Relaxed surfaces of IrGa4Ru4Fe14Te4 (P4/mmm)

Miller indices refer to the conventional cell with roughly a = 10.8 Å, c = 3.7 Å. A slab's termination, or an adsorbate's site, needn't be the most stable one. Unless it was free, the lattice is the bulk crystal's, which may come from another functional.

A (111) slab (56 Fe, 16 Ga, 4 Ir, 16 Ru and 16 Te atoms, net moment 181 μB), relaxed in r2SCAN with the first 40 atoms held:
108
Lattice="11.3726 0 0 1.1993 11.3091 0 0 0 28.5078" pbc="T T F"
Te 6.342 3.237 12.149
Fe 10.779 4.629 12.15
Te 3.887 5.965 12.149
Ru 8.217 7.391 12.122
Fe 5.74 10.23 12.15
Ga 8.974 0.352 12.162
Ga 1.296 8.887 12.162
Fe 0.145 0.131 13.008
Fe 8.974 2.958 13.008
Fe 6.43 5.784 13.008
Ru 10.931 7.104 13.008
Fe 3.887 8.612 13.008
Ru 8.217 10.121 13.008
Fe 7.169 1.286 13.867
Te 11.606 2.678 13.868
Ga 8.974 5.563 13.854
Fe 2.035 6.994 13.867
Ga 6.479 8.337 13.854
Ru 10.931 9.833 13.894
Te 3.887 11.259 13.868
Fe 9.579 1.03 14.654
Fe 7.169 3.806 14.685
Fe 11.518 5.245 14.669
Fe 4.541 6.728 14.685
Ir 8.974 8.073 14.669
Fe 2.035 9.417 14.654
Fe 6.43 10.901 14.669
Ru 7.017 6.313 15.444
Te 5.143 2.158 15.471
Fe 9.579 3.55 15.472
Te 2.688 4.886 15.471
Ga 11.469 7.808 15.484
Fe 4.541 9.151 15.472
Ga 8.974 10.582 15.484
Fe 7.775 1.879 16.33
Fe 5.231 4.705 16.33
Ru 9.731 6.025 16.33
Fe 2.688 7.533 16.33
Ru 7.017 9.042 16.33
Fe 11.518 10.361 16.331
Ga 11.364 7.86 7.241
Ga 9.015 10.471 7.241
Fe 7.845 1.572 8.123
Fe 9.512 6.169 8.135
Fe 2.39 7.635 8.123
Fe 7.138 8.808 8.135
Ir 11.39 10.246 8.115
Te 7.715 4.248 8.435
Te 5.038 7.224 8.435
Ru 9.457 8.508 8.812
Ga 10.258 1.38 8.871
Fe 11.864 5.945 8.89
Ga 2.454 10.055 8.871
Fe 7.163 11.171 8.89
Fe 10.078 4.049 9.707
Fe 7.526 6.77 9.669
Fe 5.089 9.594 9.707
Ru 12.115 8.239 9.778
Ru 9.47 11.179 9.778
Fe 1.25 1.124 9.885
Te 3.935 0.922 10.123
Te 1.332 3.816 10.123
Fe 8.375 2.373 10.529
Fe 3.243 8.078 10.529
Ga 10.123 6.65 10.59
Ga 7.68 9.365 10.59
Ru 12.1 10.884 10.647
Fe 10.765 2.163 11.326
Fe 8.316 4.873 11.277
Fe 5.723 7.755 11.277
Fe 3.286 10.477 11.326
Fe 6.386 0.676 11.373
Fe 1.346 6.279 11.373
Ir 10.145 9.126 11.394
Ga 7.798 4.43 17.137
Ga 5.228 7.287 17.137
Ru 9.775 8.793 17.116
Fe 5.898 0.193 17.223
Te 10.456 1.653 17.235
Fe 0.814 5.845 17.223
Te 2.746 10.223 17.235
Fe 8.473 -0.001 17.974
Ir 7.717 6.941 18.037
Fe 0.893 8.426 17.974
Fe 6.012 2.68 18.082
Fe 10.344 4.238 18.086
Fe 3.299 5.696 18.082
Fe 5.306 9.84 18.086
Ru 5.786 5.205 18.627
Ga 10.198 6.894 18.701
Ga 7.931 9.415 18.701
Fe 8.37 2.483 18.81
Fe 3.352 8.062 18.81
Fe 4.062 3.654 19.311
Te 4.133 0.993 19.427
Te 1.423 4.006 19.427
Fe 10.558 9.498 19.515
Fe 6.734 0.599 19.568
Ru 8.425 4.935 19.577
Fe 1.306 6.633 19.568
Ru 5.796 7.857 19.577
Fe 10.684 5.242 20.446
Fe 6.339 10.072 20.446
Ru 8.437 7.59 20.529
Te 9.038 0.77 20.825
Te 1.719 8.907 20.825
Fe 10.793 7.664 21.088
Fe 8.759 9.925 21.088

A (101) slab (42 Fe, 12 Ga, 3 Ir, 12 Ru and 12 Te atoms, net moment 135.1 μB), relaxed in r2SCAN with the first 33 atoms held:
81
Lattice="10.7562 0 0 0 11.3726 0 0 0 24.4687" pbc="T T F"
Fe 1.274 8.138 10.273
Fe 9.482 8.138 10.273
Ir 0 1.199 10.703
Ga 2.638 1.199 10.703
Fe 5.378 1.199 10.703
Ga 8.118 1.199 10.703
Fe 1.274 5.633 11.133
Fe 9.482 5.633 11.133
Te 5.378 9.94 11.607
Fe 2.69 10.028 11.576
Fe 8.067 10.028 11.576
Ga 0 10.077 11.56
Fe 4.054 3.004 12.036
Fe 6.703 3.004 12.036
Ru 1.435 3.156 11.984
Ru 9.322 3.156 11.984
Fe 0 7.485 12.449
Te 2.783 7.485 12.449
Te 7.973 7.485 12.449
Ru 1.435 0.442 12.915
Ru 9.322 0.442 12.915
Fe 4.054 0.594 12.863
Fe 6.703 0.594 12.863
Ga 0 4.894 13.339
Fe 2.69 4.942 13.322
Fe 8.067 4.942 13.322
Te 5.378 5.031 13.292
Fe 1.274 9.338 13.766
Fe 9.482 9.338 13.766
Ir 0 2.399 14.196
Ga 2.638 2.399 14.196
Fe 5.378 2.399 14.196
Ga 8.118 2.399 14.196
Ga 2.601 0.107 7.263
Ga 8.155 0.107 7.263
Ir 0 11.355 7.36
Fe 5.378 0.098 7.453
Te 5.378 8.881 7.647
Fe 1.203 4.253 7.853
Fe 9.553 4.253 7.853
Ga 0 8.914 8.07
Fe 2.701 8.988 8.196
Fe 8.055 8.988 8.196
Ru 1.364 1.904 8.527
Ru 9.392 1.904 8.527
Fe 3.968 1.823 8.631
Fe 6.788 1.823 8.631
Te 2.633 6.29 8.591
Te 8.123 6.29 8.591
Fe 0 6.267 9.034
Fe 4.065 10.743 9.387
Fe 6.691 10.743 9.387
Ru 1.414 10.624 9.476
Ru 9.342 10.624 9.476
Te 5.378 3.832 9.656
Fe 2.672 3.816 9.841
Fe 8.084 3.816 9.841
Ga 0 3.672 9.951
Fe 1.298 6.837 14.614
Fe 9.458 6.837 14.614
Ga 0 11.273 14.947
Fe 2.677 11.18 15.074
Fe 8.079 11.18 15.074
Te 5.378 11.253 15.343
Ru 1.433 4.288 15.427
Ru 9.324 4.288 15.427
Fe 4.012 4.269 15.48
Fe 6.744 4.269 15.48
Fe 0 8.625 15.856
Ru 1.422 1.635 16.345
Ru 9.334 1.635 16.345
Fe 3.961 1.987 16.315
Fe 6.795 1.987 16.315
Te 2.705 8.661 16.331
Te 8.051 8.661 16.331
Fe 2.537 6.015 16.649
Fe 8.219 6.015 16.649
Ga 0 5.9 16.743
Fe 1.195 10.664 17.034
Fe 9.561 10.664 17.034
Te 5.378 3.898 17.71
